Relaxed structures from a DFT study of self-trapped holes (a peroxide at charge +2) in amorphous InGaZnO4 of low density (5.53 g/cm³)

They can include metastable forms and reference structures, such as a clean host or a free molecule. Learned potentials proposed many of the starting structures, and made any amorphous part.

A periodic cell (24 Ga, 24 In, 96 O and 24 Zn atoms, charge +2), relaxed in r2SCAN:
168
Lattice="13.157 0 0 0 13.157 0 0 0 13.157" pbc="T T T"
O 0.332 9.449 0.01
O 0.38 1.832 0.112
O 10.44 9.794 0.074
Zn 3.589 12.865 0.244
O 8.854 4.824 0.399
In 4.913 8.519 0.383
Ga 9.746 0.074 0.567
O 6.561 1.588 0.689
Zn 5.045 2.765 0.719
O 2.558 4.774 0.667
O 3.435 1.552 0.814
In 2.222 10.236 0.833
In 6.475 11.553 0.755
In 7.993 3.042 0.919
O 10.84 6.933 0.851
Zn 9.449 8.312 1.027
Ga 12.027 10.069 0.989
In 6.895 6.165 1.162
O 12.493 11.828 1.196
O 4.231 11.383 1.291
O 3.208 8.532 1.491
O 5.995 4.285 1.718
In 10.592 4.847 1.671
O 0.692 6.375 1.668
Ga 0.137 2.356 1.94
O 11.658 3.042 2.121
O 5.944 7.854 2.183
O 10.223 0.326 2.251
Zn 12.282 7.269 2.335
Ga 1.948 5.281 2.459
Zn 2.734 1.668 2.643
O 11.884 9.164 2.603
O 1.487 3.439 2.745
O 8.211 6.288 2.712
O 1.553 10.795 2.744
O 0.891 0.912 2.834
O 9.008 3.48 2.798
O 9.09 9.054 2.799
O 6.544 11.253 2.762
Zn 10.339 2.077 3.112
O 3.64 5.791 3.145
In 0.088 12.195 3.066
Zn 4.596 11.562 3.199
Ga 4.96 4.49 3.272
In 4.097 7.989 3.331
O 4.266 2.783 3.364
O 11.41 5.774 3.375
In 7.556 8.027 3.748
Ga 10.543 9.708 3.841
O 3.786 0.185 4.018
Zn 10.073 12.695 4.046
O 8.154 0.177 4.219
O 2.154 8.123 4.196
O 3.898 10.083 4.205
O 11.651 11.548 4.231
Ga 7.542 11.617 4.24
In 8.265 4.945 4.259
Ga 2.044 9.992 4.326
O 1.1 5.405 4.602
O 6.029 4.933 4.738
Zn 1.461 3.388 4.783
Ga 12.338 5.081 4.777
O 9.186 10.843 4.784
Ga 4.425 1.829 4.925
O 5.72 8.199 4.883
O 2.812 12.603 4.872
O 10.472 1.361 4.966
O 12.716 3.293 5.231
O 8.361 6.812 5.344
O 11.005 8.847 5.443
Ga 1.898 6.877 5.498
O 6.225 11.422 5.476
In 8.356 1.629 5.609
O 0.879 10.525 5.601
O 2.716 2.191 5.66
Zn 5.097 9.899 5.732
O 5.949 2.013 5.823
Zn 5.431 6.553 5.788
O 8.356 3.652 5.866
O 0.127 0.485 5.984
Ga 11.921 1.832 6.03
Zn 12.614 11.82 6.008
Ga 1.96 0.56 6.121
Zn 12.798 9.136 6.18
O 11.599 5.821 6.265
O 3.518 6.448 6.275
In 10.023 7.207 6.506
Zn 9.896 10.415 6.612
In 6.45 3.852 6.736
O 0.707 7.637 6.663
Zn 6.787 12.31 7.009
O 11.713 10.831 7.397
O 7.998 0.745 7.458
O 5.895 5.753 7.566
O 4.436 10.342 7.558
O 11.265 1.806 7.716
O 9.42 8.87 7.781
O 8.276 11.24 7.773
O 2.555 13.097 7.771
In 12.999 6.16 7.856
O 6.722 8.405 7.922
O 8.936 5.96 8.103
In 3.635 6.006 8.294
Ga 4.02 12.026 8.264
O 5.567 13.034 8.312
Ga 7.274 6.668 8.441
O 6.575 3.084 8.627
O 1.615 5.639 8.64
O 11.394 7.276 8.606
Zn 9.138 12.793 8.58
Ga 5.149 9.086 8.707
Ga 7.956 9.694 8.681
O 0.807 2.611 8.776
Ga 6.77 1.273 8.906
Ga 12.122 2.86 8.898
O 11.812 4.656 8.934
Ga 10.412 5.796 9.188
Zn 12.171 11.486 9.159
Zn 10.695 8.911 9.269
In 1.432 0.781 9.4
O 3.977 7.84 9.354
O 3.829 4.343 9.479
Zn 1.856 4.049 9.694
O 10.472 12.311 9.823
O 6.257 9.898 9.965
O 8.227 0.732 10.14
O 3.648 11.751 10.073
O 0.46 12.294 10.091
O 7.152 6.812 10.282
In 5.489 3.6 10.422
O 8.947 9.595 10.365
O 1.471 9.267 10.489
O 11.787 9.889 10.525
O 5.734 1.496 10.556
O 11.664 2.318 10.617
Zn 4.26 0.342 10.813
Ga 2.928 8.199 10.868
Zn 1.892 11.187 10.874
In 10.196 1 10.953
O 2.658 1.358 10.953
O 10.035 6.039 10.968
Zn 5.06 10.79 11.29
In 7.399 8.612 11.402
Ga 13.092 8.916 11.434
O 1.101 4.039 11.512
O 12.761 7.113 11.62
In 10.156 10.982 11.556
O 7.109 3.801 11.689
In 8.15 5.522 11.658
O 2.669 6.616 11.773
In 7.164 0.799 11.998
O 3.762 9.438 11.971
Zn 12.521 3.177 12.072
O 4.292 3.703 12.241
Ga 11.241 6.334 12.316
O 5.412 12.526 12.251
O 11.033 12.81 12.406
In 2.343 2.696 12.547
Ga 3.868 5.472 12.679
O 1.903 11.982 12.737
O 9.167 1.651 12.803
In 0.906 5.823 12.774
O 6.378 9.798 12.78
O 5.332 6.53 12.89
O 8.095 7.396 12.948
O 11.992 4.771 13.004
O 8.301 12.218 12.984
Zn 0.082 12.958 12.978

A periodic cell (24 Ga, 24 In, 96 O and 24 Zn atoms, charge +2), relaxed in HSE06:
168
Lattice="13.157 0 0 0 13.157 0 0 0 13.157" pbc="T T T"
O 0.319 9.494 0.013
O 0.405 1.847 0.114
O 10.429 9.808 0.071
Zn 3.632 12.877 0.254
O 8.9 4.818 0.37
In 4.882 8.517 0.363
Ga 9.648 0.05 0.586
O 6.552 1.65 0.67
Zn 5.036 2.804 0.7
O 2.558 4.782 0.653
O 3.431 1.571 0.802
O 10.835 6.921 0.838
In 6.417 11.513 0.789
In 7.998 3.07 0.877
In 2.206 10.253 0.871
Zn 9.447 8.304 1.01
Ga 12.009 10.115 0.98
In 6.845 6.185 1.141
O 12.514 11.868 1.189
O 4.233 11.396 1.33
O 3.2 8.565 1.49
O 0.706 6.392 1.643
O 5.956 4.323 1.702
In 10.602 4.833 1.662
Ga 0.145 2.382 1.942
O 11.653 3.027 2.101
O 5.91 7.869 2.164
O 10.154 0.311 2.257
Zn 12.279 7.276 2.301
Ga 1.952 5.299 2.437
Zn 2.747 1.7 2.636
O 11.844 9.187 2.581
O 1.482 3.465 2.744
O 8.133 6.252 2.696
O 0.906 0.919 2.79
O 9 3.491 2.77
O 9.052 8.996 2.799
O 1.538 10.804 2.77
O 6.546 11.295 2.795
Zn 10.312 2.069 3.081
O 3.628 5.811 3.14
In 0.094 12.219 3.069
Zn 4.609 11.589 3.241
Ga 4.947 4.511 3.265
O 11.432 5.767 3.345
In 4.086 8.009 3.322
O 4.257 2.809 3.379
In 7.522 7.978 3.736
Ga 10.498 9.639 3.829
O 3.79 0.213 4.05
Zn 10.097 12.699 4.059
In 8.227 4.915 4.236
O 2.171 8.138 4.214
O 3.898 10.096 4.219
O 8.181 0.164 4.328
Ga 2.048 10.003 4.349
Ga 7.567 11.615 4.258
O 11.706 11.62 4.262
O 1.093 5.431 4.609
O 6.018 4.92 4.732
O 9.228 10.831 4.744
Zn 1.471 3.432 4.792
Ga 12.34 5.095 4.766
Ga 4.424 1.865 4.938
O 5.705 8.169 4.868
O 2.824 12.656 4.874
O 10.496 1.395 4.954
O 12.726 3.313 5.224
O 8.38 6.783 5.304
O 11 8.823 5.432
Ga 1.894 6.891 5.507
O 6.284 11.37 5.514
O 0.904 10.517 5.638
In 8.438 1.634 5.673
O 2.717 2.225 5.669
Zn 5.11 9.883 5.732
Zn 5.408 6.524 5.785
O 5.922 2.025 5.863
O 8.337 3.648 5.854
O 0.153 0.513 6.027
Ga 11.945 1.852 6.021
Zn 12.659 11.834 6.016
Ga 1.981 0.595 6.136
Zn 12.794 9.153 6.221
O 11.591 5.822 6.253
O 3.504 6.445 6.29
In 10.01 7.184 6.487
Zn 9.922 10.388 6.594
O 0.691 7.627 6.667
In 6.455 3.835 6.754
Zn 6.814 12.315 7.024
O 11.744 10.798 7.382
O 8.015 0.749 7.49
O 5.909 5.736 7.562
O 4.444 10.332 7.565
O 11.25 1.826 7.687
In 12.989 6.142 7.841
O 9.43 8.846 7.767
O 8.312 11.223 7.771
O 2.596 13.12 7.771
O 6.729 8.4 7.925
O 8.94 5.961 8.098
In 3.615 5.996 8.293
Ga 4.04 12.02 8.258
O 5.588 13.023 8.331
Ga 7.276 6.661 8.44
O 6.595 3.075 8.644
O 1.603 5.604 8.599
O 11.405 7.247 8.616
Zn 9.139 12.771 8.609
Ga 5.156 9.076 8.708
Ga 7.973 9.678 8.666
O 0.778 2.574 8.809
Ga 6.785 1.267 8.932
Ga 12.094 2.834 8.908
O 11.803 4.632 8.912
Zn 12.191 11.469 9.146
Ga 10.413 5.775 9.178
O 3.974 7.829 9.335
Zn 10.704 8.88 9.255
In 1.455 0.763 9.391
O 3.838 4.339 9.46
Zn 1.85 4.03 9.671
O 10.509 12.311 9.815
O 6.262 9.888 9.961
O 0.504 12.269 10.042
O 3.66 11.749 10.059
O 8.217 0.689 10.175
O 7.18 6.836 10.275
In 5.495 3.603 10.413
O 8.946 9.59 10.361
O 1.472 9.254 10.499
O 11.798 9.859 10.513
O 5.746 1.506 10.575
O 11.608 2.312 10.624
Zn 4.27 0.344 10.788
Ga 2.93 8.189 10.851
Zn 1.913 11.174 10.863
In 10.173 0.971 10.99
O 2.653 1.337 10.956
O 10.051 6.019 10.96
Zn 5.061 10.788 11.281
In 7.392 8.624 11.398
Ga 13.102 8.911 11.45
O 1.11 4.03 11.505
In 10.198 10.945 11.514
O 12.766 7.117 11.65
O 7.074 3.883 11.697
In 8.167 5.552 11.658
O 2.656 6.61 11.752
O 3.773 9.42 11.941
In 7.133 0.767 12.029
Zn 12.525 3.169 12.048
O 4.274 3.715 12.212
Ga 11.247 6.314 12.312
O 5.369 12.523 12.26
O 10.881 12.74 12.423
In 2.356 2.697 12.522
Ga 3.853 5.474 12.653
O 1.955 11.965 12.749
O 9.133 1.643 12.809
In 0.907 5.81 12.764
O 6.36 9.785 12.783
O 5.3 6.547 12.877
O 8.07 7.396 12.939
O 12.016 4.766 12.998
O 8.167 12.252 13.064
Zn 0.258 12.999 13.088

A periodic cell (24 Ga, 24 In, 96 O and 24 Zn atoms), relaxed in r2SCAN:
168
Lattice="13.157 0 0 0 13.157 0 0 0 13.157" pbc="T T T"
O 0.387 1.848 0.086
O 8.013 12.296 0.081
Zn 3.553 12.955 0.201
O 8.796 4.927 0.445
In 4.897 8.512 0.469
Ga 9.579 0.033 0.616
O 6.481 1.668 0.733
O 2.578 4.714 0.664
Zn 4.975 2.822 0.792
In 7.95 3.097 0.828
O 10.855 6.888 0.812
In 2.263 10.257 0.774
O 3.36 1.605 0.858
Zn 9.488 8.315 0.931
Ga 12.085 10.077 0.853
In 6.244 11.604 0.924
O 12.47 11.852 1.125
In 6.905 6.237 1.277
O 4.049 11.512 1.386
O 0.736 6.294 1.616
O 3.204 8.57 1.583
In 10.564 4.832 1.658
O 5.944 4.347 1.778
Ga 0.097 2.327 1.934
O 11.622 3.024 2.087
Zn 12.34 7.189 2.235
O 10.081 0.303 2.3
O 5.959 7.94 2.275
Ga 1.964 5.211 2.448
O 12.136 9.083 2.437
O 1.534 10.857 2.65
O 0.788 0.797 2.727
Zn 2.663 1.597 2.718
O 9.27 9.043 2.698
O 1.452 3.38 2.771
O 8.965 3.549 2.762
O 8.209 6.418 2.816
O 6.153 11.477 2.935
Zn 10.234 2.074 3.022
In 13.089 12.079 3.115
O 3.608 5.776 3.177
Ga 4.918 4.464 3.339
O 11.44 5.763 3.326
O 4.21 2.754 3.434
In 4.107 8.028 3.407
Zn 4.206 11.771 3.357
Ga 10.774 9.541 3.628
In 7.656 8.256 3.888
O 11.316 11.328 3.895
O 2.089 8.063 4.141
Ga 1.876 9.9 4.18
Zn 10.013 12.694 4.218
In 8.205 4.988 4.276
O 3.701 10.161 4.322
O 3.321 0.223 4.379
Ga 7.15 11.602 4.431
O 8.142 13.121 4.481
O 1.079 5.374 4.601
Ga 12.315 5.04 4.739
Zn 1.458 3.406 4.84
O 5.99 4.94 4.79
O 10.412 1.481 4.891
O 8.121 10.109 4.895
Ga 4.317 1.783 5.01
O 5.628 8.273 4.957
O 12.702 3.268 5.218
O 0.578 10.657 5.204
O 10.999 8.848 5.34
O 8.303 6.831 5.418
Ga 1.903 6.835 5.475
O 0.129 0.349 5.716
In 8.346 1.611 5.665
O 5.776 11.757 5.654
Ga 1.992 0.482 5.836
O 5.879 2.012 5.849
O 2.63 2.258 5.811
Zn 5.471 6.592 5.814
Zn 5.011 9.978 5.769
Ga 11.928 1.746 5.928
O 8.298 3.647 5.854
Zn 12.281 11.76 6.143
O 11.57 5.805 6.213
Zn 12.838 9.152 6.164
O 3.518 6.434 6.264
Zn 9.486 10.401 6.257
O 10.39 12.129 6.308
In 10.024 7.227 6.475
O 0.704 7.614 6.612
In 6.409 3.828 6.772
Zn 6.744 12.359 7.159
O 8.039 0.77 7.535
O 2.567 12.995 7.517
O 11.356 1.69 7.65
O 5.903 5.773 7.593
O 4.387 10.28 7.625
O 9.571 8.98 7.674
O 12.346 10.416 7.651
In 12.999 6.089 7.782
O 8.136 11.239 7.824
O 6.8 8.442 8.046
Zn 9.574 12.706 7.998
O 8.955 6.038 8.134
Ga 4.033 12.007 8.213
In 3.636 6.01 8.29
Ga 7.275 6.673 8.499
O 5.5 13.111 8.461
O 1.613 5.603 8.595
O 11.468 7.256 8.572
O 0.787 2.61 8.746
O 6.638 3.087 8.671
Zn 11.248 9.146 8.699
Ga 8.135 9.666 8.671
Ga 5.178 9.085 8.774
Ga 12.093 2.803 8.869
O 11.767 4.611 8.875
Ga 6.881 1.262 9.014
In 1.571 0.794 9.216
Ga 10.438 5.843 9.197
Zn 12.318 11.559 9.2
O 3.998 7.806 9.388
O 3.851 4.332 9.453
Zn 1.879 4.006 9.649
O 10.54 12.292 9.638
O 3.57 11.8 10.016
O 0.554 12.431 10.085
O 6.053 9.882 10.152
O 8.168 0.658 10.274
O 7.096 6.836 10.33
In 5.519 3.622 10.439
O 1.506 9.249 10.42
O 8.822 9.611 10.406
O 11.853 9.858 10.448
O 5.759 1.552 10.63
O 11.572 2.272 10.578
Zn 4.298 0.367 10.687
O 2.712 1.453 10.819
Zn 1.864 11.192 10.827
In 10.122 0.889 10.889
Ga 2.945 8.197 10.891
O 10.04 6.003 10.973
Ga 13.122 8.879 11.36
Zn 4.922 10.837 11.379
In 10.204 10.861 11.372
O 1.089 4.013 11.464
In 7.277 8.696 11.452
O 12.8 7.078 11.6
O 7.108 3.883 11.747
In 8.128 5.62 11.7
O 2.696 6.604 11.795
Zn 12.489 3.128 12.002
In 7.097 0.761 12.096
O 3.658 9.447 12.082
O 4.303 3.719 12.238
Ga 11.271 6.303 12.284
O 5.253 12.563 12.287
O 10.692 12.65 12.362
In 2.357 2.693 12.492
Ga 3.895 5.471 12.717
In 0.924 5.76 12.735
O 1.936 12.013 12.674
O 9.125 1.659 12.848
O 6.291 9.856 12.918
O 11.997 4.724 12.962
O 5.334 6.547 12.976
O 8.043 7.469 12.967
O 0.409 9.485 13.054
O 10.528 9.709 13.099
Zn 0.308 13.012 13.147

A periodic cell (24 Ga, 24 In, 96 O and 24 Zn atoms, charge +1, net moment 1 μB), relaxed in HSE06:
168
Lattice="13.157 0 0 0 13.157 0 0 0 13.157" pbc="T T T"
O 0.266 9.666 0.018
O 10.486 9.802 0.119
O 7.858 12.28 0.056
Zn 3.531 12.953 0.275
O 8.82 4.846 0.379
In 4.804 8.433 0.397
Zn 0.383 13.097 0.388
O 3.359 1.682 0.636
O 6.444 1.715 0.646
Zn 4.966 2.901 0.601
O 2.577 4.806 0.573
Ga 9.364 13.109 0.693
In 2.212 10.238 0.794
In 7.922 3.085 0.867
O 10.791 6.873 0.899
Zn 9.446 8.328 0.987
In 6.149 11.467 0.953
In 6.873 6.2 1.127
Ga 12.016 10.235 1.106
O 3.998 11.521 1.483
O 0.713 6.396 1.587
O 3.156 8.547 1.553
O 12.386 11.995 1.555
O 5.925 4.374 1.666
In 10.544 4.79 1.66
Ga 0.077 2.467 1.799
O 11.521 2.895 2.028
O 5.834 7.782 2.189
O 0.99 0.918 2.328
Ga 1.981 5.301 2.302
Zn 12.281 7.196 2.312
Zn 2.684 1.982 2.445
O 9.72 0.276 2.467
O 11.882 9.117 2.6
O 1.373 3.534 2.702
O 8.13 6.324 2.709
O 1.41 10.652 2.677
O 8.92 3.525 2.773
O 9.027 8.965 2.797
O 6.642 10.96 2.81
Zn 10.225 2.125 3.186
O 4.276 2.798 3.235
Ga 4.917 4.53 3.233
O 3.558 5.783 3.157
O 11.543 5.578 3.327
In 4.037 8.016 3.372
Zn 3.716 11.855 3.393
In 0.355 12.335 3.354
In 7.418 8.092 3.7
Ga 10.493 9.365 3.808
O 5.02 0.051 3.997
Ga 6.625 12.216 4.071
O 8.084 0.194 4.222
In 8.133 4.981 4.226
O 2.075 7.977 4.206
Ga 1.881 9.829 4.258
O 3.724 10.088 4.303
Zn 10.147 12.694 4.273
O 2.175 12.534 4.478
Ga 4.668 1.71 4.692
O 5.956 4.952 4.71
Ga 12.33 4.821 4.797
O 10.089 10.883 4.754
O 12.143 12.931 4.827
Zn 1.526 3.276 4.856
O 1.058 5.198 4.903
O 5.637 8.223 4.869
O 10.263 1.504 5.013
O 12.746 2.979 5.182
O 8.223 6.846 5.328
O 11.039 8.391 5.283
O 0.541 10.353 5.349
O 2.9 2.004 5.397
Ga 1.902 6.74 5.546
In 8.273 1.754 5.648
O 6.519 11.278 5.627
O 6.073 2.149 5.739
Zn 5.107 9.991 5.677
Zn 5.447 6.569 5.794
Ga 11.985 1.419 5.916
O 8.332 3.795 5.887
Ga 2.205 0.377 5.973
Zn 12.752 8.842 5.988
O 11.516 5.597 6.232
O 3.546 6.434 6.307
Zn 12.927 11.807 6.348
In 9.946 7.009 6.431
Zn 10.112 10.414 6.583
O 0.693 7.495 6.688
O 0.527 0.452 6.789
In 6.451 3.914 6.795
Zn 7.154 12.165 7.131
O 8.148 0.778 7.475
O 5.963 5.827 7.586
O 4.529 10.289 7.562
O 11.892 10.626 7.556
O 3.023 13.12 7.588
O 11.215 1.41 7.666
In 12.972 5.909 7.75
O 9.692 8.794 7.701
O 8.741 11.272 7.818
O 8.982 6.01 8.147
O 6.928 8.529 8.061
In 3.596 6.045 8.324
Ga 4.271 11.974 8.295
Zn 9.678 13.141 8.349
O 5.881 12.844 8.416
Ga 7.328 6.729 8.484
O 6.617 3 8.611
O 1.606 5.548 8.552
Ga 8.35 9.675 8.644
O 0.643 2.613 8.731
O 11.609 7.132 8.712
Ga 5.249 9.097 8.75
Ga 11.956 2.658 8.826
O 11.652 4.466 8.8
Zn 11.343 8.988 8.796
In 1.478 0.762 8.89
Ga 6.893 1.193 8.978
Ga 10.464 5.784 9.227
O 3.861 4.307 9.349
O 3.981 7.873 9.347
Zn 12.206 11.576 9.274
Zn 1.852 3.936 9.556
O 0.657 12.317 9.791
O 10.556 12.399 9.884
O 3.664 11.759 10.047
O 6.044 9.868 10.172
O 8.199 0.749 10.302
In 5.499 3.563 10.343
O 7.151 6.854 10.302
O 8.826 9.659 10.441
O 5.681 1.468 10.544
O 1.427 9.316 10.509
O 11.805 9.874 10.486
O 2.58 1.457 10.598
O 11.456 2.291 10.583
Zn 4.141 0.383 10.743
Ga 2.895 8.268 10.837
Zn 1.873 11.29 10.841
O 10.063 5.97 11.001
In 10.098 0.935 11.173
O 1.066 4.09 11.392
In 7.269 8.683 11.427
Zn 4.911 10.813 11.395
Ga 13.075 8.975 11.502
In 10.185 10.854 11.49
In 8.139 5.577 11.642
O 7.044 3.902 11.662
O 2.646 6.651 11.692
O 12.74 7.184 11.74
Zn 12.468 3.219 11.891
In 6.973 0.715 12.06
O 4.219 3.736 12.082
O 3.583 9.467 12.096
In 2.286 2.655 12.276
O 5.18 12.548 12.336
Ga 11.232 6.331 12.359
Ga 3.849 5.488 12.539
O 10.608 12.598 12.582
In 0.903 5.809 12.692
O 5.302 6.537 12.828
O 1.873 12.049 12.759
O 8.053 7.445 12.929
O 6.217 9.771 12.896
O 9.096 1.616 12.983
O 12.008 4.756 12.985
O 0.341 1.96 13.139
